Relaxed structures from a DFT study of an adlayer of C2H5 on W(110)

They can include metastable forms and reference structures, such as a clean host or a free molecule. Learned potentials proposed many of the starting structures, and made any amorphous part.

A slab (C24H60W64), relaxed in rev-vdW-DF2 with the first 32 atoms held:
148
Lattice="10.9878 0 0 -3.6626 10.3594 0 0 0 25" pbc="T T F"
W 0 0 6
W 2.747 0 6
W 5.494 0 6
W 8.241 0 6
W -0.916 2.59 6
W 1.831 2.59 6
W 4.578 2.59 6
W 7.325 2.59 6
W -1.831 5.18 6
W 0.916 5.18 6
W 3.663 5.18 6
W 6.41 5.18 6
W -2.747 7.769 6
W 0 7.769 6
W 2.747 7.769 6
W 5.494 7.769 6
W 0.916 1.295 8.243
W 3.663 1.295 8.243
W 6.41 1.295 8.243
W 9.156 1.295 8.243
W 0 3.885 8.243
W 2.747 3.885 8.243
W 5.494 3.885 8.243
W 8.241 3.885 8.243
W -0.916 6.475 8.243
W 1.831 6.475 8.243
W 4.578 6.475 8.243
W 7.325 6.475 8.243
W -1.831 9.064 8.243
W 0.916 9.064 8.243
W 3.663 9.064 8.243
W 6.41 9.064 8.243
W 5.497 0.019 10.456
W 8.231 0.009 10.509
W 1.829 2.574 10.487
W 4.6 2.588 10.478
W 7.328 2.609 10.456
W 10.063 2.598 10.509
W -1.828 5.199 10.456
W 0.906 5.188 10.51
W 3.66 5.164 10.487
W 6.431 5.178 10.478
W -2.725 7.768 10.478
W 0.003 7.788 10.457
W 2.737 7.778 10.509
W 5.491 7.754 10.487
W 7.323 10.343 10.487
W -0.894 10.358 10.478
W 0.965 1.336 12.627
W 2.796 3.926 12.626
W 4.627 6.516 12.627
W 6.458 9.105 12.626
W 6.389 1.235 12.658
W 9.163 1.234 12.749
W 8.222 3.826 12.657
W -0.936 6.415 12.659
W 1.838 6.414 12.75
W 0.897 9.007 12.657
W 3.631 1.363 12.774
W 0.006 3.824 12.75
W 5.462 3.952 12.774
W 7.294 6.542 12.775
W 3.669 9.004 12.75
W -1.863 9.132 12.774
H 6.795 2.083 14.39
C 7.887 2.417 14.39
H 8.628 4.672 14.392
C -1.268 5.007 14.392
H -0.53 7.263 14.39
C 0.562 7.599 14.389
H 1.304 9.851 14.393
C 2.395 10.187 14.393
H 8.447 1.431 14.53
H -0.709 4.02 14.532
H 1.123 6.613 14.529
H 2.956 9.202 14.533
C 10.023 0.144 14.639
H 4.585 1.509 14.56
H 1.369 1.71 14.556
C 0.867 2.733 14.641
H 6.416 4.101 14.561
H 3.199 4.301 14.555
C 2.697 5.324 14.639
H 8.248 6.69 14.56
H 5.031 6.89 14.556
C 4.529 7.912 14.641
H -0.91 9.283 14.56
H 6.862 9.481 14.555
H -0.027 0.674 14.78
H 1.806 3.263 14.779
H 3.635 5.854 14.78
H 5.468 8.442 14.78
C 3.53 1.368 14.949
C 5.36 3.96 14.949
C 7.192 6.548 14.949
C -1.965 9.139 14.949
H 3.434 0.313 15.19
H 5.267 2.904 15.192
H 7.099 5.492 15.192
H -2.055 8.083 15.192
C 6.154 0.391 15.833
C 7.986 2.98 15.829
C -1.173 5.57 15.832
C 0.661 8.161 15.829
H 5.811 1.422 15.91
H 7.64 4.009 15.909
H -1.516 6.601 15.909
H 0.317 9.191 15.909
C 9.38 0.082 16.039
C 0.229 2.671 16.044
C 2.053 5.261 16.039
C 3.891 7.85 16.044
H -0.493 1.874 16.15
H 1.319 4.475 16.135
H 3.167 7.054 16.15
H 4.983 9.654 16.137
H 7.183 0.382 16.173
H 1.309 0.575 16.156
H 9.018 2.972 16.165
H 3.134 3.161 16.158
H -0.143 5.562 16.173
H 4.973 5.755 16.155
H 1.692 8.152 16.165
H 6.796 8.341 16.159
H 8.896 1.01 16.344
C 3.406 2.112 16.263
H -0.266 3.593 16.346
C 5.235 4.704 16.262
H 1.57 6.189 16.345
C 7.069 7.292 16.264
H 3.397 8.773 16.347
C -2.091 9.883 16.262
H 7.395 2.406 16.557
H -1.767 4.999 16.558
H 0.068 7.588 16.555
H 1.896 10.18 16.559
H 0.998 2.495 16.81
H 2.816 5.07 16.807
H 4.66 7.672 16.809
H 6.48 10.251 16.807
H 2.66 1.643 16.91
H 4.339 2.086 16.855
H 4.479 4.242 16.903
H 6.163 4.667 16.861
H 6.324 6.822 16.911
H 8.002 7.266 16.855
H -2.846 9.421 16.903
H -1.162 9.847 16.861

A slab (C24H60W64), relaxed in rev-vdW-DF2 with the first 32 atoms held:
148
Lattice="10.9878 0 0 -3.6626 10.3594 0 0 0 25" pbc="T T F"
W 0 0 6
W 2.747 0 6
W 5.494 0 6
W 8.241 0 6
W -0.916 2.59 6
W 1.831 2.59 6
W 4.578 2.59 6
W 7.325 2.59 6
W -1.831 5.18 6
W 0.916 5.18 6
W 3.663 5.18 6
W 6.41 5.18 6
W -2.747 7.769 6
W 0 7.769 6
W 2.747 7.769 6
W 5.494 7.769 6
W 0.916 1.295 8.243
W 3.663 1.295 8.243
W 6.41 1.295 8.243
W 9.156 1.295 8.243
W 0 3.885 8.243
W 2.747 3.885 8.243
W 5.494 3.885 8.243
W 8.241 3.885 8.243
W -0.916 6.475 8.243
W 1.831 6.475 8.243
W 4.578 6.475 8.243
W 7.325 6.475 8.243
W -1.831 9.064 8.243
W 0.916 9.064 8.243
W 3.663 9.064 8.243
W 6.41 9.064 8.243
W 0.927 5.167 10.431
W -0.006 7.77 10.436
W 4.597 10.35 10.442
W 2.734 -0.001 10.541
W -0.913 2.607 10.472
W 1.817 2.606 10.529
W 4.553 2.613 10.51
W 7.317 2.603 10.457
W 9.146 5.144 10.465
W 3.682 5.17 10.528
W 2.759 7.788 10.451
W 5.471 7.776 10.521
W 8.22 7.785 10.488
W 1.839 10.337 10.455
W -3.638 10.356 10.516
W 6.398 5.167 10.557
W 6.414 1.326 12.513
W 9.169 1.251 12.517
W 1.849 6.412 12.493
W -0.952 6.508 12.505
W 3.651 1.306 12.635
W 7.342 6.483 12.626
W 0.002 3.883 12.728
W 6.417 8.983 12.733
W 2.734 3.798 12.831
W 5.566 3.871 12.796
W -1.779 9.045 12.771
W 0.919 9.095 12.765
W 3.677 9.076 12.765
W 0.878 1.259 12.89
W 4.502 6.459 12.91
W 8.272 3.964 12.989
C 1.225 5.039 14.313
H 1.619 6.125 14.345
H 8.984 0.862 14.388
H 4.56 1.137 14.404
H 6.78 1.425 14.401
H -0.47 6.725 14.354
C -0.516 7.873 14.415
H 0.637 8.055 14.408
C 4.992 10.121 14.402
C 6.712 2.586 14.476
H 7.847 2.778 14.541
H -0.561 3.434 14.468
H 3.146 8.648 14.518
H 5.985 9.549 14.521
C 4.315 0.045 14.583
C 0.028 2.433 14.633
H 2.153 4.387 14.595
H 6.572 6.694 14.592
H 8.168 7.482 14.597
H 5.222 4.202 14.706
C 3.703 7.624 14.668
C 7.091 7.687 14.665
H 3.263 0.004 14.834
C 1.165 0.071 14.85
C 4.815 5.254 14.784
H -2.177 9.358 14.791
H 3.752 5.038 14.904
H -3.574 10.303 14.948
H 0.998 2.702 15.048
H 4.217 2.741 15.033
H 2.713 1.888 15.065
C 3.151 2.877 15.117
H 7.343 5.043 15.107
H 8.885 5.799 15.054
H 4.671 7.871 15.104
C 8.409 4.83 15.211
H -0.436 5.539 15.62
H 9.102 2.22 15.687
C 0.545 5.084 15.699
H 1.767 7.407 15.66
H 6.118 0.045 15.782
C 10.165 2.039 15.845
C 2.821 7.201 15.848
C -0.811 7.971 15.933
C 4.592 10.126 15.915
C 1.403 10.181 15.888
C 6.314 2.695 15.962
H 10.299 1.001 16.133
H 0.4 4.095 16.114
H 2.914 6.143 16.088
C 6.898 8.071 16.14
H 7.737 0.693 16.158
H 5.319 2.298 16.157
C 5.281 5.623 16.211
H -1.752 7.47 16.181
H 1.315 9.154 16.243
H 3.96 9.297 16.221
C 1.624 0.489 16.278
H 6.344 3.717 16.318
H 6.361 5.687 16.334
H -0.868 8.991 16.299
H 1.121 5.644 16.444
H 7.364 9.029 16.369
H 2.702 0.517 16.452
H 4.876 6.574 16.549
H -0.034 7.466 16.523
H 5.857 8.133 16.454
H 1.258 1.475 16.552
H 6.997 2.132 16.613
C 2.892 3.389 16.55
H 5.468 10.104 16.57
H 4.67 0.463 16.698
H -0.545 2.632 16.733
H 3.016 4.467 16.698
C 8.621 4.508 16.713
H 7.373 7.324 16.797
H 3.079 7.75 16.773
H 1.891 3.15 16.927
H 4.929 4.875 16.936
H 8.351 3.503 17.04
H -2.45 10.159 17.036
H -1.339 4.672 17.05
H 3.599 2.901 17.249
H 8.002 5.199 17.319

A slab (C26H65W64), relaxed in rev-vdW-DF2 with the first 32 atoms held:
155
Lattice="10.9878 0 0 -3.6626 10.3594 0 0 0 25" pbc="T T F"
W 0 0 6
W 2.747 0 6
W 5.494 0 6
W 8.241 0 6
W -0.916 2.59 6
W 1.831 2.59 6
W 4.578 2.59 6
W 7.325 2.59 6
W -1.831 5.18 6
W 0.916 5.18 6
W 3.663 5.18 6
W 6.41 5.18 6
W -2.747 7.769 6
W 0 7.769 6
W 2.747 7.769 6
W 5.494 7.769 6
W 0.916 1.295 8.243
W 3.663 1.295 8.243
W 6.41 1.295 8.243
W 9.156 1.295 8.243
W 0 3.885 8.243
W 2.747 3.885 8.243
W 5.494 3.885 8.243
W 8.241 3.885 8.243
W -0.916 6.475 8.243
W 1.831 6.475 8.243
W 4.578 6.475 8.243
W 7.325 6.475 8.243
W -1.831 9.064 8.243
W 0.916 9.064 8.243
W 3.663 9.064 8.243
W 6.41 9.064 8.243
W 0.026 0.003 10.424
W 2.768 0.003 10.506
W 5.501 0.002 10.475
W 1.825 2.603 10.474
W 4.579 2.589 10.476
W 7.324 2.594 10.482
W 10.037 2.61 10.501
W -1.828 5.169 10.527
W 0.896 5.202 10.509
W 3.651 5.181 10.477
W 6.443 5.152 10.521
W 5.466 7.748 10.457
W -2.706 7.752 10.462
W 0.017 7.793 10.454
W 2.725 7.8 10.523
W 4.566 10.351 10.477
W 6.499 9.011 12.457
W 6.336 1.242 12.575
W 0.927 1.344 12.572
W 2.742 3.946 12.587
W 4.593 6.522 12.59
W 9.138 1.223 12.654
W 7.295 6.481 12.724
W -0.914 6.588 12.662
W 3.607 1.3 12.822
W -0.065 3.78 12.813
W 5.436 3.837 12.768
W 1.858 6.489 12.773
W -1.855 9.083 12.795
W 0.892 9.07 12.753
W 8.077 3.662 12.923
W 3.762 9.063 13.093
H 9.26 4.738 14.13
C 5.494 9.94 14.079
C 8.866 5.802 14.308
C 4.925 0.507 14.428
H 6.068 0.834 14.407
H 7.718 5.75 14.401
H -0.525 7.179 14.439
C 0.53 7.611 14.421
H 6.122 9.032 14.385
H 1.412 9.71 14.432
H 1.106 1.325 14.544
H 4.927 7.051 14.471
H -3.05 9.74 14.517
H 0.946 3.293 14.608
H 2.691 4.306 14.587
C 5.956 6.563 14.607
H 1.221 6.708 14.562
C 2.254 1.392 14.675
H 9.338 1.673 14.736
C 2.714 5.436 14.683
H 3.785 5.616 14.742
H 5.797 5.497 14.788
H 2.482 0.355 14.929
H 5.746 2.788 14.924
H 4.051 2.993 14.921
H 8.057 8.054 14.917
C 4.978 3.568 14.958
C 0.033 3.833 14.973
H 0.368 4.872 15.004
C -2.374 8.986 15
H 3.034 9.628 14.976
C 9.477 0.613 15.109
C 7.851 3.32 15.163
H 2.832 7.887 15.27
C 3.566 8.684 15.26
H 10.525 0.55 15.424
H 8.897 3.517 15.353
H 7.338 4.251 15.426
H 7.156 1.315 15.839
C -1.796 6.008 15.793
H 2.131 3.239 15.912
C 0.485 8.134 15.873
H -0.252 8.925 15.902
C 4.818 0.625 15.97
H 8.842 0.557 15.989
C 2.328 2.176 15.997
H -0.76 5.752 16.005
C 6.267 7.142 15.993
H 6.417 8.223 16.011
H -1.933 7.048 16.073
C 7.433 2.299 16.228
C 2.238 5.646 16.153
H 1.447 8.515 16.211
H 3.862 0.271 16.346
H 4.971 1.654 16.282
C 5.049 4.238 16.335
H 1.162 5.739 16.309
C -0.282 3.372 16.397
H 4.476 5.161 16.419
H 7.153 6.684 16.433
H 5.591 0.031 16.468
H 3.295 2.097 16.478
H -0.396 2.287 16.484
H 8.572 5.386 16.454
C -2.318 9.355 16.493
H 6.069 4.502 16.645
H 2.695 6.555 16.564
H 0.176 7.371 16.596
H 1.6 1.771 16.714
H 5.443 6.912 16.679
C 4.035 8.916 16.705
H 6.6 2.648 16.843
H -1.192 3.813 16.814
H 2.564 4.821 16.801
H 5.073 9.233 16.84
H -1.605 10.143 16.766
H 8.259 2.138 16.941
H -3.3 9.707 16.859
H 4.649 3.566 17.121
H 0.524 3.66 17.093
H -2.068 8.488 17.126
H 3.421 9.681 17.213
H 3.913 7.999 17.301
H 9.676 0.782 18.364
H 6.677 8.734 18.888
H 0.302 0.729 19.099
C 10.225 0.522 19.282
C 6.334 9.423 19.675
H 5.267 9.218 19.85
H 9.885 1.209 20.071
H 6.876 9.168 20.597

A slab (C26H65W64), relaxed in rev-vdW-DF2 with the first 32 atoms held:
155
Lattice="10.9878 0 0 -3.6626 10.3594 0 0 0 25" pbc="T T F"
W 0 0 6
W 2.747 0 6
W 5.494 0 6
W 8.241 0 6
W -0.916 2.59 6
W 1.831 2.59 6
W 4.578 2.59 6
W 7.325 2.59 6
W -1.831 5.18 6
W 0.916 5.18 6
W 3.663 5.18 6
W 6.41 5.18 6
W -2.747 7.769 6
W 0 7.769 6
W 2.747 7.769 6
W 5.494 7.769 6
W 0.916 1.295 8.243
W 3.663 1.295 8.243
W 6.41 1.295 8.243
W 9.156 1.295 8.243
W 0 3.885 8.243
W 2.747 3.885 8.243
W 5.494 3.885 8.243
W 8.241 3.885 8.243
W -0.916 6.475 8.243
W 1.831 6.475 8.243
W 4.578 6.475 8.243
W 7.325 6.475 8.243
W -1.831 9.064 8.243
W 0.916 9.064 8.243
W 3.663 9.064 8.243
W 6.41 9.064 8.243
W 0.027 0.006 10.425
W 5.467 7.755 10.446
W 2.77 0.002 10.511
W 1.83 2.603 10.48
W 4.58 2.586 10.482
W 7.323 2.592 10.476
W 10.041 2.61 10.497
W 0.897 5.2 10.513
W 3.649 5.182 10.479
W 6.441 5.152 10.517
W 9.158 5.169 10.523
W -2.708 7.756 10.461
W 0.014 7.792 10.453
W 2.719 7.8 10.519
W 1.84 10.357 10.486
W 4.569 10.351 10.47
W 6.478 9.017 12.456
W 6.336 1.242 12.589
W 9.143 1.224 12.644
W 0.935 1.346 12.578
W 2.744 3.947 12.598
W 4.581 6.537 12.567
W 7.287 6.489 12.713
W -0.913 6.593 12.658
W 3.623 1.28 12.833
W -0.062 3.773 12.807
W 5.431 3.837 12.77
W 1.855 6.487 12.788
W -1.869 9.083 12.797
W 0.859 9.053 12.77
W 8.075 3.655 12.902
W 3.722 9.094 13.103
H -1.644 4.75 14.064
C 5.445 9.949 14.077
H 7.713 5.535 14.277
C 8.84 5.777 14.267
C 4.99 0.42 14.415
H 6.165 0.673 14.408
H 4.918 6.838 14.444
H 6.027 9.012 14.38
H 1.5 9.625 14.427
H 1.117 1.339 14.547
H -0.519 7.074 14.454
C 0.495 7.599 14.454
H -3.096 9.736 14.488
H 2.631 4.292 14.605
C 6 6.533 14.615
H 1.26 6.756 14.596
C 2.264 1.384 14.689
H 9.342 1.679 14.726
H 0.968 3.326 14.654
C 2.685 5.421 14.703
H 5.939 5.465 14.836
H 3.761 5.564 14.76
H 2.472 0.341 14.936
H 5.71 2.763 14.915
H 4.023 2.985 14.923
H 8.004 8.047 14.893
C 4.953 3.556 14.955
C 0.029 3.83 14.981
H 0.323 4.882 15.024
C -2.433 8.982 14.991
C 9.483 0.618 15.093
C 7.835 3.326 15.131
H 8.876 3.544 15.329
H 3.836 7.588 15.348
H 2.443 8.496 15.34
C 3.516 8.631 15.332
H 10.541 0.545 15.365
H 7.299 4.239 15.408
H 7.156 1.319 15.75
C -1.908 5.981 15.764
C 4.816 0.557 15.94
C 0.355 8.075 15.925
H -0.372 8.875 15.93
H 8.884 0.566 15.997
C 2.332 2.155 16.023
H 2.159 3.224 15.952
H -0.895 5.692 16.035
H -2.027 7.027 16.026
C 6.187 7.201 15.988
H 6.296 8.286 15.958
H 4.976 1.587 16.248
C 7.422 2.29 16.172
C 2.21 5.653 16.168
H 3.829 0.238 16.261
C 5.034 4.22 16.336
H 1.132 5.719 16.324
C -0.305 3.357 16.398
H 4.468 5.147 16.426
H 8.407 5.387 16.395
H 1.279 8.427 16.379
H 3.29 2.047 16.518
H -0.411 2.271 16.478
H 2.643 6.589 16.545
H 7.06 6.806 16.509
C -2.4 9.351 16.486
H 1.873 10.303 16.483
H 6.055 4.476 16.648
H 5.325 6.981 16.636
H -0.012 7.284 16.585
H 1.583 1.757 16.723
C 3.904 9.186 16.715
H 6.582 2.619 16.79
H -1.223 3.789 16.809
H 2.561 4.853 16.834
H -3.38 9.721 16.838
H -1.673 10.121 16.773
H 8.244 2.12 16.885
H 4.974 9.139 16.939
H 3.595 10.216 16.914
H 4.631 3.546 17.118
H 0.493 3.647 17.103
H -2.18 8.476 17.118
H 3.413 8.57 17.498
H 9.819 0.583 18.291
H 7.538 1.326 19.157
C 9.691 0.991 19.305
H 9.971 2.055 19.269
C 8.26 0.803 19.803
H 4.315 10.099 19.818
H 10.415 0.479 19.956
H 8.136 1.195 20.823
